Relaxed structures from a DFT study of these cases:
- tetrakis(dimethylamido)hafnium adsorbed on a full inhibitor layer of aniline (bound by aniline → C6H6N* + ½ H2; 2.6 per nm²), less one molecule per cell, on bare Mo(110)
- the reaction Hf(NMe2)4 → Hf(NMe2)3* + NMe2* (Hf(NMe2)4 = tetrakis(dimethylamido)hafnium) at a full inhibitor layer of aniline (bound by aniline → C6H6N* + ½ H2; 2.6 per nm²) on bare Mo(110)
- the reaction Hf(NMe2)4 → C8H23HfN4* + H* (by C-H scission; Hf(NMe2)4 = tetrakis(dimethylamido)hafnium) at a full inhibitor layer of aniline (bound by aniline → C6H6N* + ½ H2; 2.6 per nm²) on bare Mo(110)
- the reaction Hf(NMe2)4 → C8H23HfN4* + H* (by C-H scission; Hf(NMe2)4 = tetrakis(dimethylamido)hafnium) at a full inhibitor layer of aniline (bound by aniline → C6H6N* + ½ H2; 2.6 per nm²), less one molecule per cell, on bare Mo(110)
- the reaction [C6H5N]H* + Hf(NMe2)4 → [C6H5N]Hf(NMe2)3* + HNMe2 (Hf(NMe2)4 = tetrakis(dimethylamido)hafnium) at a full inhibitor layer of aniline (bound by aniline → C6H6N* + ½ H2; 2.6 per nm²) on bare Mo(110)
- tetrakis(dimethylamido)hafnium adsorbed on a full inhibitor layer of aniline (bound by aniline → C6H6N* + ½ H2; 2.6 per nm²) on bare Mo(110)

They can include metastable forms and reference structures, such as a clean host or a free molecule. Learned potentials proposed many of the starting structures, and made any amorphous part.

A slab (C32H48HfMo88N8), relaxed in r2SCAN+rVV10 with the first 44 atoms held:
177
Lattice="12.9631 0 0 -6.1003 11.8623 0 0 0 30" pbc="T T F"
Mo 6.482 0 6
Mo 9.15 0.539 6
Mo 11.819 1.078 6
Mo 1.525 1.618 6
Mo 4.194 2.157 6
Mo 6.863 2.696 6
Mo 9.532 3.235 6
Mo -0.762 3.774 6
Mo 1.906 4.314 6
Mo 4.575 4.853 6
Mo 7.244 5.392 6
Mo -3.05 5.931 6
Mo -0.381 6.47 6
Mo 2.288 7.01 6
Mo 4.957 7.549 6
Mo 7.625 8.088 6
Mo -2.669 8.627 6
Mo 0 9.166 6
Mo 2.669 9.706 6
Mo 5.338 10.245 6
Mo -4.957 10.784 6
Mo -2.288 11.323 6
Mo 0 0 8.223
Mo 2.669 0.539 8.223
Mo 5.338 1.078 8.223
Mo 8.007 1.618 8.223
Mo 10.676 2.157 8.223
Mo 0.381 2.696 8.223
Mo 3.05 3.235 8.223
Mo 5.719 3.774 8.223
Mo 8.388 4.314 8.223
Mo -1.906 4.853 8.223
Mo 0.763 5.392 8.223
Mo 3.431 5.931 8.223
Mo 6.1 6.47 8.223
Mo 8.769 7.01 8.223
Mo -1.525 7.549 8.223
Mo 1.144 8.088 8.223
Mo 3.813 8.627 8.223
Mo 6.482 9.166 8.223
Mo -3.813 9.706 8.223
Mo -1.144 10.245 8.223
Mo 1.525 10.784 8.223
Mo 4.194 11.323 8.223
Mo 11.821 1.065 10.44
Mo 1.516 1.598 10.379
Mo 6.866 2.681 10.441
Mo 9.536 3.232 10.438
Mo 4.588 4.856 10.43
Mo 2.29 6.996 10.438
Mo 4.948 7.529 10.378
Mo -2.666 8.612 10.439
Mo 0.005 9.163 10.437
Mo -4.944 10.787 10.429
Mo 6.475 0.043 10.463
Mo 9.174 0.539 10.516
Mo 4.187 2.156 10.478
Mo -0.791 3.8 10.456
Mo 1.916 4.309 10.471
Mo 7.232 5.408 10.457
Mo -3.058 5.973 10.463
Mo -0.358 6.47 10.514
Mo 7.618 8.087 10.475
Mo 2.641 9.732 10.457
Mo 5.348 10.241 10.472
Mo -2.299 11.34 10.456
Mo 0.496 2.656 12.542
Mo 8.46 4.293 12.535
Mo 3.93 8.587 12.545
Mo -1.071 10.225 12.53
Mo 2.711 0.547 12.609
Mo 3.03 3.254 12.574
Mo 5.641 3.766 12.634
Mo -1.857 4.831 12.6
Mo 3.435 5.921 12.642
Mo 6.141 6.478 12.608
Mo 6.462 9.184 12.573
Mo -3.89 9.697 12.63
Mo 1.574 10.764 12.604
Mo -6.095 11.853 12.642
Mo 7.984 1.695 12.744
Mo 10.754 2.136 12.712
Mo -1.548 7.626 12.739
Mo 1.221 8.069 12.705
Mo 5.331 1.028 12.795
Mo 0.71 5.445 12.754
Mo 8.762 6.96 12.793
Mo 4.142 11.376 12.757
N 7.355 5.888 14.343
N -2.173 11.813 14.343
N -0.691 4.619 14.382
N 2.74 10.545 14.386
C 7.075 4.468 14.485
C -2.454 10.392 14.481
C -0.627 3.195 14.57
C 2.796 9.118 14.556
C 0.787 1.155 14.715
C 0.691 2.611 14.709
C 8.164 3.521 14.694
C 4.208 7.078 14.721
C 4.113 8.534 14.712
C -1.367 9.439 14.681
C 11.285 0.948 14.804
C 6.559 1.631 14.844
C 5.472 2.603 14.814
C 5.742 4.017 14.801
C 1.742 6.877 14.796
C -2.976 7.552 14.834
C 1.614 8.321 14.841
C -4.062 8.527 14.799
C -3.789 9.942 14.794
C 12.6 0.319 14.865
C 7.917 2.118 14.941
C 11.159 2.392 14.854
C 3.054 6.246 14.867
C -1.616 8.035 14.93
H -0.436 9.864 15.037
H 1.739 0.762 15.059
H 9.092 3.953 15.055
H 5.158 6.685 15.069
H 4.516 2.322 15.246
H 1.474 3.2 15.184
H -0.905 5.151 15.226
H 7.944 8.25 15.234
H 4.888 9.124 15.199
H 2.536 11.06 15.243
H 3.957 0.411 15.257
H 10.485 0.384 15.276
H 6.366 0.671 15.312
H 5.034 4.694 15.253
H 0.936 6.323 15.269
H 7.389 6.351 15.255
H -3.17 6.596 15.312
H -4.493 10.619 15.254
H 10.356 2.834 15.427
H 3.135 5.315 15.421
H 0.823 8.752 15.44
H 6.587 11.252 15.418
H 8.62 1.568 15.558
H -0.919 7.484 15.555
H 0.927 10.753 16.686
H 0.431 4.716 16.886
H -2.084 4.867 16.89
H -2.381 9.078 17.134
H 2.625 8.941 17.189
C 0.536 10.594 17.706
H -0.53 10.835 17.688
H -3.982 8.707 17.774
C 0.413 5.208 17.871
C -1.982 5.311 17.895
H 1.339 5.788 17.954
N -0.75 6.055 18.048
C -3.036 9.222 18.004
H -2.847 5.958 18.059
H -3.255 10.3 18.069
C 2.166 8.908 18.187
N 0.754 9.241 18.157
H 1.038 11.33 18.354
H 0.451 4.406 18.626
H -2.045 4.472 18.608
H 2.32 7.897 18.582
H 2.727 9.598 18.837
Hf -0.587 7.902 18.941
N -2.417 8.717 19.212
H -4.21 8.367 20.271
C -3.249 8.893 20.379
H -3.481 9.954 20.554
H -0.648 5.509 20.836
N 0.136 7.456 20.781
H 1.089 9.309 21.04
H -2.746 8.505 21.265
C -0.054 6.187 21.453
C 0.947 8.363 21.567
H 0.906 5.695 21.668
H 1.942 7.94 21.776
H -0.575 6.313 22.414
H 0.479 8.585 22.538

A slab (C32H48HfMo88N8), relaxed in r2SCAN+rVV10 with the first 44 atoms held:
177
Lattice="12.9631 0 0 -6.1003 11.8623 0 0 0 30" pbc="T T F"
Mo 6.482 0 6
Mo 9.15 0.539 6
Mo 11.819 1.078 6
Mo 1.525 1.618 6
Mo 4.194 2.157 6
Mo 6.863 2.696 6
Mo 9.532 3.235 6
Mo -0.762 3.774 6
Mo 1.906 4.314 6
Mo 4.575 4.853 6
Mo 7.244 5.392 6
Mo -3.05 5.931 6
Mo -0.381 6.47 6
Mo 2.288 7.01 6
Mo 4.957 7.549 6
Mo 7.625 8.088 6
Mo -2.669 8.627 6
Mo 0 9.166 6
Mo 2.669 9.706 6
Mo 5.338 10.245 6
Mo -4.957 10.784 6
Mo -2.288 11.323 6
Mo 0 0 8.223
Mo 2.669 0.539 8.223
Mo 5.338 1.078 8.223
Mo 8.007 1.618 8.223
Mo 10.676 2.157 8.223
Mo 0.381 2.696 8.223
Mo 3.05 3.235 8.223
Mo 5.719 3.774 8.223
Mo 8.388 4.314 8.223
Mo -1.906 4.853 8.223
Mo 0.763 5.392 8.223
Mo 3.431 5.931 8.223
Mo 6.1 6.47 8.223
Mo 8.769 7.01 8.223
Mo -1.525 7.549 8.223
Mo 1.144 8.088 8.223
Mo 3.813 8.627 8.223
Mo 6.482 9.166 8.223
Mo -3.813 9.706 8.223
Mo -1.144 10.245 8.223
Mo 1.525 10.784 8.223
Mo 4.194 11.323 8.223
Mo 11.821 1.064 10.439
Mo 1.516 1.597 10.378
Mo 6.867 2.681 10.44
Mo 9.537 3.233 10.438
Mo 4.588 4.856 10.43
Mo 2.29 6.996 10.438
Mo 4.947 7.529 10.377
Mo -2.666 8.612 10.441
Mo 0.004 9.164 10.438
Mo -4.944 10.786 10.431
Mo 6.476 0.045 10.462
Mo 9.174 0.539 10.516
Mo 4.187 2.156 10.477
Mo -0.791 3.8 10.457
Mo 1.916 4.309 10.471
Mo 7.233 5.408 10.457
Mo -3.057 5.975 10.464
Mo -0.359 6.471 10.517
Mo 7.617 8.087 10.476
Mo 2.641 9.732 10.457
Mo 5.347 10.24 10.472
Mo -2.298 11.339 10.457
Mo 0.497 2.655 12.538
Mo 8.464 4.294 12.532
Mo 3.928 8.587 12.544
Mo -1.064 10.225 12.527
Mo 2.711 0.546 12.61
Mo 3.029 3.251 12.574
Mo 5.64 3.766 12.633
Mo -1.858 4.831 12.603
Mo 3.436 5.921 12.637
Mo 6.141 6.48 12.608
Mo 6.46 9.183 12.574
Mo -3.894 9.694 12.634
Mo 1.577 10.765 12.604
Mo -6.094 11.851 12.641
Mo 7.983 1.697 12.743
Mo 10.755 2.135 12.713
Mo 1.221 8.067 12.712
Mo 5.332 1.03 12.792
Mo 0.71 5.447 12.755
Mo 8.76 6.962 12.801
Mo -1.552 7.629 12.751
Mo 4.141 11.377 12.759
N 7.351 5.896 14.343
N -2.166 11.806 14.339
N -0.685 4.611 14.379
N 2.737 10.545 14.391
C 7.075 4.475 14.483
C -2.453 10.385 14.472
C -0.623 3.186 14.563
C 2.793 9.118 14.561
C 0.787 1.143 14.718
C 0.696 2.599 14.702
C 8.164 3.529 14.693
C 4.205 7.076 14.709
C 4.112 8.533 14.706
C -1.368 9.423 14.661
C 11.283 0.944 14.801
C 6.557 1.641 14.839
C 5.47 2.611 14.812
C 5.74 4.024 14.799
C 1.738 6.872 14.79
C -4.062 8.53 14.82
C -3.784 9.942 14.803
C 12.596 0.313 14.866
C 7.915 2.125 14.938
C 11.161 2.39 14.854
C 3.052 6.24 14.854
C -2.982 7.551 14.854
C -1.621 8.027 14.941
C 1.614 8.32 14.851
H -0.432 9.844 15.008
H 1.737 0.749 15.064
H 9.093 3.959 15.052
H 5.155 6.683 15.059
H 4.514 2.328 15.243
H 1.479 3.186 15.178
H -0.891 5.135 15.229
H 4.887 9.119 15.198
H 2.515 11.058 15.244
H 3.967 0.399 15.255
H 10.481 0.382 15.274
H 6.362 0.682 15.307
H 5.034 4.703 15.252
H 0.939 6.319 15.276
H 7.358 6.362 15.254
H -3.183 6.594 15.326
H 7.942 8.257 15.252
H -4.485 10.626 15.257
H 10.366 2.836 15.435
H 3.135 5.313 15.413
H 0.822 8.752 15.449
H 6.58 11.242 15.413
H 8.616 1.573 15.554
H -0.92 7.492 15.574
H 0.625 10.926 16.593
H 0.651 4.584 16.84
H -1.674 5.515 17.012
H 2.668 7.837 17.135
H -1.734 10.145 17.121
C 0.871 10.682 17.641
H 1.931 10.412 17.677
H 4.011 6.946 17.848
C 0.814 4.945 17.867
H 4.015 8.723 17.856
H 1.878 5.172 17.974
C -1.401 5.838 18.031
C 3.375 7.835 17.977
N 0.05 9.61 18.148
C -1.357 9.959 18.137
N 0.012 6.112 18.166
H 0.74 11.612 18.217
H -2 6.728 18.252
H 0.578 4.103 18.537
H -1.962 9.151 18.565
H -1.73 5.036 18.711
H -1.552 10.862 18.737
Hf 0.67 7.859 19.018
N 2.676 7.831 19.246
H 4.217 6.929 20.372
C 3.57 7.819 20.378
H 4.232 8.698 20.38
N -0.184 7.868 20.858
H -0.373 5.782 21.011
H -0.193 9.962 21.02
H 3.002 7.819 21.309
C -0.604 6.685 21.581
C -0.499 9.08 21.587
H -1.687 6.693 21.778
H -1.579 9.164 21.785
H -0.099 6.607 22.556
H 0.012 9.11 22.561

A slab (C32H48HfMo88N8), relaxed in r2SCAN+rVV10 with the first 44 atoms held:
177
Lattice="12.9631 0 0 -6.1003 11.8623 0 0 0 30" pbc="T T F"
Mo 6.482 0 6
Mo 9.15 0.539 6
Mo 11.819 1.078 6
Mo 1.525 1.618 6
Mo 4.194 2.157 6
Mo 6.863 2.696 6
Mo 9.532 3.235 6
Mo -0.762 3.774 6
Mo 1.906 4.314 6
Mo 4.575 4.853 6
Mo 7.244 5.392 6
Mo -3.05 5.931 6
Mo -0.381 6.47 6
Mo 2.288 7.01 6
Mo 4.957 7.549 6
Mo 7.625 8.088 6
Mo -2.669 8.627 6
Mo 0 9.166 6
Mo 2.669 9.706 6
Mo 5.338 10.245 6
Mo -4.957 10.784 6
Mo -2.288 11.323 6
Mo 0 0 8.223
Mo 2.669 0.539 8.223
Mo 5.338 1.078 8.223
Mo 8.007 1.618 8.223
Mo 10.676 2.157 8.223
Mo 0.381 2.696 8.223
Mo 3.05 3.235 8.223
Mo 5.719 3.774 8.223
Mo 8.388 4.314 8.223
Mo -1.906 4.853 8.223
Mo 0.763 5.392 8.223
Mo 3.431 5.931 8.223
Mo 6.1 6.47 8.223
Mo 8.769 7.01 8.223
Mo -1.525 7.549 8.223
Mo 1.144 8.088 8.223
Mo 3.813 8.627 8.223
Mo 6.482 9.166 8.223
Mo -3.813 9.706 8.223
Mo -1.144 10.245 8.223
Mo 1.525 10.784 8.223
Mo 4.194 11.323 8.223
Mo 11.819 1.06 10.433
Mo 1.509 1.59 10.365
Mo 9.536 3.233 10.435
Mo -0.792 3.801 10.447
Mo 4.587 4.857 10.441
Mo 2.295 7.002 10.439
Mo 4.947 7.527 10.386
Mo -2.664 8.614 10.442
Mo 0.006 9.165 10.439
Mo -4.941 10.785 10.435
Mo 6.479 0.047 10.468
Mo 9.173 0.54 10.514
Mo 4.184 2.151 10.479
Mo 6.859 2.692 10.453
Mo 1.911 4.309 10.466
Mo 7.231 5.411 10.463
Mo -3.054 5.98 10.462
Mo -0.356 6.474 10.514
Mo 7.617 8.086 10.477
Mo 2.644 9.732 10.457
Mo 5.35 10.241 10.474
Mo -2.297 11.341 10.457
Mo 0.472 2.652 12.515
Mo 2.99 3.212 12.544
Mo 8.484 4.302 12.523
Mo -1.071 10.238 12.533
Mo 2.717 0.554 12.625
Mo -1.853 4.827 12.595
Mo 6.171 6.485 12.616
Mo 3.938 8.596 12.553
Mo 6.471 9.185 12.579
Mo -3.886 9.695 12.64
Mo 1.582 10.758 12.6
Mo -6.087 11.851 12.646
Mo 7.999 1.702 12.739
Mo 10.755 2.131 12.711
Mo 5.663 3.751 12.692
Mo 0.706 5.451 12.74
Mo 3.425 5.95 12.668
Mo -1.542 7.631 12.748
Mo 1.226 8.075 12.704
Mo 5.345 1.033 12.797
Mo 8.777 6.971 12.802
Mo 4.147 11.377 12.756
H 4.036 4.399 13.548
N -0.682 4.618 14.383
N 7.398 5.881 14.355
N 2.742 10.572 14.394
N -2.158 11.815 14.352
C 7.148 4.456 14.51
C -2.444 10.395 14.49
C -0.606 3.193 14.561
C 2.809 9.148 14.573
C 0.819 1.16 14.704
C 0.712 2.615 14.674
C 8.247 3.501 14.658
C 4.22 7.114 14.745
C 4.128 8.57 14.725
C -1.356 9.443 14.677
C 11.32 0.938 14.794
C 6.653 1.599 14.847
C 11.186 2.384 14.848
C 1.755 6.908 14.823
C -4.046 8.529 14.823
C -3.775 9.945 14.81
C 12.638 0.319 14.868
C 8.009 2.092 14.919
C 5.571 2.575 14.882
C 5.846 3.989 14.884
C 3.066 6.288 14.894
C -2.958 7.556 14.852
C -1.598 8.041 14.938
C 1.629 8.349 14.854
H 1.778 0.775 15.044
H 9.184 3.929 14.994
H -0.42 9.875 15.012
H 1.521 3.222 15.082
H 5.175 6.715 15.075
H -0.904 5.134 15.236
H 4.905 9.164 15.204
H 2.517 11.09 15.244
H 4.011 0.404 15.269
H 10.521 0.369 15.265
H 6.465 0.627 15.286
H 4.592 2.285 15.252
H 5.123 4.674 15.302
H 0.945 6.339 15.271
H 7.428 6.353 15.262
H -3.151 6.598 15.324
H 7.961 8.25 15.256
H -4.479 10.625 15.264
H 10.395 2.82 15.441
H 3.14 5.328 15.395
H 0.823 8.795 15.42
H 6.628 11.253 15.423
H 8.731 1.548 15.518
H -0.892 7.499 15.557
H 2.776 2.294 16.742
H 0.338 10.76 16.852
H 8.488 4.995 16.985
C 2.826 3.285 17.176
H -2.063 10.961 17.224
H 1.914 3.868 17.258
H 7.523 0.166 17.423
H 6.808 5.297 17.427
H 9.486 2.741 17.522
H 3.796 5.821 17.486
N 3.974 3.726 17.683
C 0.5 11.49 17.66
N 5.481 0.539 17.783
C 7.731 4.811 17.761
N 7.522 3.394 17.968
C -1.85 11.676 18.032
H 3.394 0.493 18.096
Hf 5.698 2.545 18.095
C 8.747 2.72 18.336
C 3.95 5.064 18.263
H 8.558 1.672 18.587
H 0.669 10.915 18.583
H 8.07 5.313 18.68
H 4.891 5.27 18.776
H 3.143 5.15 18.998
H -1.809 11.102 18.971
H 9.213 3.186 19.217
H 3.65 1.715 20.01
N 5.491 2.738 20.108
H 7.213 3.833 20.575
C 4.316 2.179 20.743
C 6.335 3.412 21.066
H 3.733 2.956 21.261
H 4.574 1.411 21.487
H 5.798 4.232 21.569
H 6.681 2.728 21.857

A slab (C32H48HfMo88N8), relaxed in r2SCAN+rVV10 with the first 44 atoms held:
177
Lattice="12.9631 0 0 -6.1003 11.8623 0 0 0 30" pbc="T T F"
Mo 6.482 0 6
Mo 9.15 0.539 6
Mo 11.819 1.078 6
Mo 1.525 1.618 6
Mo 4.194 2.157 6
Mo 6.863 2.696 6
Mo 9.532 3.235 6
Mo -0.762 3.774 6
Mo 1.906 4.314 6
Mo 4.575 4.853 6
Mo 7.244 5.392 6
Mo -3.05 5.931 6
Mo -0.381 6.47 6
Mo 2.288 7.01 6
Mo 4.957 7.549 6
Mo 7.625 8.088 6
Mo -2.669 8.627 6
Mo 0 9.166 6
Mo 2.669 9.706 6
Mo 5.338 10.245 6
Mo -4.957 10.784 6
Mo -2.288 11.323 6
Mo 0 0 8.223
Mo 2.669 0.539 8.223
Mo 5.338 1.078 8.223
Mo 8.007 1.618 8.223
Mo 10.676 2.157 8.223
Mo 0.381 2.696 8.223
Mo 3.05 3.235 8.223
Mo 5.719 3.774 8.223
Mo 8.388 4.314 8.223
Mo -1.906 4.853 8.223
Mo 0.763 5.392 8.223
Mo 3.431 5.931 8.223
Mo 6.1 6.47 8.223
Mo 8.769 7.01 8.223
Mo -1.525 7.549 8.223
Mo 1.144 8.088 8.223
Mo 3.813 8.627 8.223
Mo 6.482 9.166 8.223
Mo -3.813 9.706 8.223
Mo -1.144 10.245 8.223
Mo 1.525 10.784 8.223
Mo 4.194 11.323 8.223
Mo 11.816 1.064 10.437
Mo 1.515 1.597 10.361
Mo 9.545 3.229 10.425
Mo -0.791 3.806 10.449
Mo 4.589 4.862 10.442
Mo 2.293 7.002 10.439
Mo 4.947 7.523 10.385
Mo 0.005 9.152 10.429
Mo -4.945 10.794 10.424
Mo 6.455 0.014 10.468
Mo 9.176 0.529 10.484
Mo 4.196 2.159 10.491
Mo 6.87 2.69 10.45
Mo 1.915 4.317 10.463
Mo 7.236 5.407 10.483
Mo -3.065 5.96 10.48
Mo -0.364 6.472 10.506
Mo 7.613 8.08 10.468
Mo -2.663 8.615 10.464
Mo 2.638 9.73 10.453
Mo 5.349 10.246 10.462
Mo -2.291 11.332 10.473
Mo 0.483 2.656 12.494
Mo 2.999 3.229 12.547
Mo 3.928 8.6 12.538
Mo 0.012 0.003 12.639
Mo 2.711 0.554 12.639
Mo 8.001 1.646 12.634
Mo 8.487 4.276 12.594
Mo -1.853 4.828 12.617
Mo 6.165 6.506 12.622
Mo 6.456 9.205 12.57
Mo -3.953 9.661 12.614
Mo -1.12 10.291 12.633
Mo 1.569 10.761 12.605
Mo 10.753 2.133 12.71
Mo 5.703 3.782 12.704
Mo 0.716 5.462 12.732
Mo 3.415 5.961 12.685
Mo -1.549 7.62 12.729
Mo 1.203 8.087 12.697
Mo 4.148 11.375 12.749
Mo 5.42 1.123 12.805
Mo 8.769 7.003 12.835
H 4.046 4.404 13.557
N -1.987 11.716 14.026
N -0.618 4.646 14.378
N 7.357 6.064 14.398
N 2.771 10.596 14.382
C 0.787 2.636 14.649
C -0.531 3.224 14.552
C 7.192 4.638 14.582
C 2.845 9.175 14.57
C -2.296 10.485 14.615
C 0.863 1.174 14.653
C 4.244 7.14 14.746
C 4.161 8.595 14.711
C 11.364 0.988 14.821
C 6.886 1.767 14.826
C 8.199 2.371 14.834
C 5.725 2.638 14.848
C 8.358 3.821 14.788
C 1.787 6.934 14.837
C 1.664 8.374 14.846
C -3.954 8.628 14.826
C -1.256 9.537 14.832
C -3.677 10.047 14.759
C 12.674 0.35 14.86
C 11.259 2.433 14.851
C 5.897 4.07 14.866
C 3.093 6.317 14.915
C -2.88 7.648 14.866
H 1.825 0.783 14.981
C -1.511 8.118 14.956
H 1.589 3.214 15.105
H 5.192 6.739 15.086
H -0.29 9.952 15.08
H -0.832 5.157 15.235
H 4.944 9.188 15.18
H -4.382 10.718 15.226
H 2.563 11.12 15.233
H 10.567 0.432 15.309
H 6.794 0.804 15.321
H 4.817 2.249 15.293
H 9.212 4.294 15.263
H 5.139 4.688 15.326
H 0.979 6.374 15.297
H 7.295 6.57 15.285
H -3.088 6.698 15.347
H 8.061 8.366 15.286
H 8.956 1.799 15.35
H 10.473 2.912 15.416
H 0.873 8.814 15.432
H 6.671 11.281 15.408
H 3.178 5.38 15.45
H -0.813 7.516 15.527
H 3.358 0.805 16.377
H 3.41 3.36 16.394
H 0.994 10.786 16.731
H 8.964 0.469 17.136
H 7.058 3.354 17.237
C 3.331 0.923 17.471
C 3.521 3.309 17.492
H 2.276 1.011 17.773
H 4.139 4.155 17.803
H 6.8 5.009 17.794
H -0.385 10.784 17.833
C 0.696 10.946 17.782
N 4.111 2.061 17.912
H 2.513 3.446 17.914
H -2.386 11.854 17.904
C 7.259 4.046 18.069
H 8.35 4.192 18.101
N 7.161 0.401 18.244
C 8.59 0.598 18.166
H 1.182 10.151 18.37
H 8.868 1.604 18.49
H 3.038 11.738 18.792
Hf 5.815 1.757 18.996
N 6.738 3.524 19.317
H 6.54 5.376 20.31
C 6.996 4.384 20.445
H 8.074 4.542 20.596
H 3.241 1.804 20.688
N 5.182 1.011 20.777
H 6.994 0.022 21.172
C 3.86 1.188 21.344
H 6.585 3.943 21.354
H 3.349 0.224 21.486
C 6.007 0.165 21.618
H -0.545 11.034 21.76
H 3.905 1.678 22.328
H 6.148 0.603 22.617

A slab (C32H48HfMo88N8, net moment 1 μB), relaxed in r2SCAN+rVV10 with the first 44 atoms held:
177
Lattice="12.9631 0 0 -6.1003 11.8623 0 0 0 30" pbc="T T F"
Mo 6.482 0 6
Mo 9.15 0.539 6
Mo 11.819 1.078 6
Mo 1.525 1.618 6
Mo 4.194 2.157 6
Mo 6.863 2.696 6
Mo 9.532 3.235 6
Mo -0.762 3.774 6
Mo 1.906 4.314 6
Mo 4.575 4.853 6
Mo 7.244 5.392 6
Mo -3.05 5.931 6
Mo -0.381 6.47 6
Mo 2.288 7.01 6
Mo 4.957 7.549 6
Mo 7.625 8.088 6
Mo -2.669 8.627 6
Mo 0 9.166 6
Mo 2.669 9.706 6
Mo 5.338 10.245 6
Mo -4.957 10.784 6
Mo -2.288 11.323 6
Mo 0 0 8.223
Mo 2.669 0.539 8.223
Mo 5.338 1.078 8.223
Mo 8.007 1.618 8.223
Mo 10.676 2.157 8.223
Mo 0.381 2.696 8.223
Mo 3.05 3.235 8.223
Mo 5.719 3.774 8.223
Mo 8.388 4.314 8.223
Mo -1.906 4.853 8.223
Mo 0.763 5.392 8.223
Mo 3.431 5.931 8.223
Mo 6.1 6.47 8.223
Mo 8.769 7.01 8.223
Mo -1.525 7.549 8.223
Mo 1.144 8.088 8.223
Mo 3.813 8.627 8.223
Mo 6.482 9.166 8.223
Mo -3.813 9.706 8.223
Mo -1.144 10.245 8.223
Mo 1.525 10.784 8.223
Mo 4.194 11.323 8.223
Mo 11.82 1.06 10.433
Mo 1.509 1.591 10.366
Mo 9.537 3.234 10.435
Mo -0.791 3.801 10.449
Mo 4.586 4.858 10.439
Mo 2.294 7.001 10.439
Mo 4.946 7.528 10.385
Mo -2.665 8.614 10.442
Mo 0.007 9.165 10.439
Mo -4.942 10.785 10.434
Mo 6.479 0.047 10.467
Mo 9.173 0.541 10.514
Mo 4.185 2.151 10.478
Mo 6.861 2.691 10.452
Mo 1.912 4.309 10.468
Mo 7.231 5.411 10.463
Mo -3.053 5.98 10.462
Mo -0.356 6.474 10.514
Mo 7.617 8.087 10.477
Mo 2.644 9.732 10.458
Mo 5.35 10.242 10.473
Mo -2.298 11.341 10.457
Mo 0.473 2.651 12.52
Mo 2.99 3.212 12.545
Mo 8.483 4.302 12.522
Mo -1.071 10.235 12.531
Mo 2.715 0.552 12.624
Mo -1.852 4.828 12.597
Mo 6.17 6.485 12.616
Mo 3.937 8.597 12.55
Mo 6.469 9.185 12.579
Mo -3.887 9.693 12.64
Mo 1.579 10.759 12.6
Mo -6.088 11.852 12.643
Mo 7.996 1.705 12.739
Mo 10.756 2.131 12.713
Mo 5.663 3.751 12.686
Mo 0.707 5.447 12.745
Mo 3.425 5.951 12.669
Mo -1.542 7.63 12.746
Mo 1.229 8.074 12.706
Mo 5.34 1.033 12.797
Mo 8.776 6.971 12.801
Mo 4.144 11.379 12.757
H 4.045 4.402 13.543
N -2.162 11.82 14.35
N -0.685 4.613 14.386
N 7.397 5.875 14.35
N 2.739 10.571 14.392
C 7.143 4.45 14.501
C -2.444 10.4 14.491
C -0.612 3.187 14.562
C 2.81 9.147 14.57
C 0.808 1.154 14.716
C 0.704 2.607 14.686
C 8.24 3.494 14.657
C 4.226 7.117 14.75
C 4.132 8.572 14.721
C -1.355 9.449 14.68
C 11.308 0.934 14.792
C 6.645 1.598 14.847
C 11.177 2.381 14.849
C 1.764 6.904 14.827
C -4.044 8.531 14.823
C -3.776 9.947 14.81
C 12.626 0.314 14.867
C 7.997 2.091 14.926
C 5.563 2.571 14.855
C 5.84 3.981 14.868
C 3.076 6.289 14.903
C -2.955 7.56 14.853
C -1.597 8.047 14.938
C 1.632 8.346 14.855
H 9.179 3.92 14.989
H -0.42 9.881 15.017
H 1.764 0.769 15.059
H 1.507 3.209 15.107
H 5.181 6.72 15.081
H -0.9 5.128 15.241
H 4.904 9.17 15.202
H 2.51 11.087 15.242
H 3.982 0.421 15.262
H 10.511 0.367 15.265
H 6.454 0.632 15.297
H 4.6 2.293 15.27
H 5.126 4.655 15.318
H 0.957 6.334 15.28
H 7.428 6.341 15.261
H -3.147 6.601 15.326
H 7.963 8.25 15.256
H -4.483 10.625 15.262
H 3.157 5.336 15.416
H 0.828 8.791 15.424
H 6.613 11.246 15.418
H 8.721 1.541 15.518
H 10.391 2.816 15.451
H -0.889 7.504 15.555
H 2.845 2.249 16.818
H 0.383 10.838 16.825
H 8.498 4.918 16.98
C 2.928 3.259 17.2
H 2.035 3.872 17.264
H -2.006 11.106 17.286
H 7.634 0.156 17.467
H 6.852 5.349 17.461
H 4.042 5.734 17.591
H 9.378 2.625 17.662
C 0.605 11.485 17.688
C 7.764 4.845 17.795
N 5.626 0.55 17.946
N 4.06 3.629 17.856
N 7.488 3.469 18.135
C -1.727 11.711 18.163
H 3.552 0.553 18.34
Hf 5.73 2.53 18.444
C 4.045 4.986 18.394
C 8.687 2.747 18.51
H 0.79 10.817 18.544
H 8.171 5.402 18.654
H 8.44 1.745 18.882
H 3.162 5.151 19.023
H 4.929 5.159 19.017
H -1.681 11.029 19.025
H 9.235 3.26 19.315
H 3.82 1.505 20.456
N 5.594 2.642 20.473
H 7.281 3.819 20.866
C 4.501 1.989 21.162
C 6.467 3.326 21.398
H 3.905 2.708 21.744
H 4.855 1.215 21.86
H 5.924 4.093 21.974
H 6.91 2.633 22.131
